Relaxed structures from a DFT study of the gas-phase abstraction RuOF4 + SiCl3 → RuOF3 + SiCl3F

They can include metastable forms and fragments. Learned potentials proposed many of the starting structures.

The products' complex (3 Cl, 4 F, 1 O, 1 Ru and 1 Si atoms, doublet), relaxed in ωB97X-D3(BJ):
10
pbc="F F F"
Ru -0.325 0.958 1.357
F -1.014 1.543 -0.249
F -1.647 1.866 2.274
F -0.931 -0.632 2.045
F 0.987 -0.379 -0.033
O 1.071 1.584 1.899
Cl 0.847 0.333 -2.865
Si 0.567 -1.047 -1.449
Cl -1.343 -1.611 -1.285
Cl 1.789 -2.614 -1.693

The reactants' complex (3 Cl, 4 F, 1 O, 1 Ru and 1 Si atoms, doublet), relaxed in ωB97X-D3(BJ):
10
pbc="F F F"
Ru 0.555 0.724 -1.549
F 0.375 0.586 -3.364
F -0.762 -0.541 -1.543
F 1.169 -0.226 -0.097
F 2.335 0.828 -1.95
O 0.007 2.129 -1.077
Cl -1.036 -2.49 1.351
Si -0.397 -0.817 2.314
Cl -1.441 0.804 1.607
Cl -0.805 -0.997 4.308
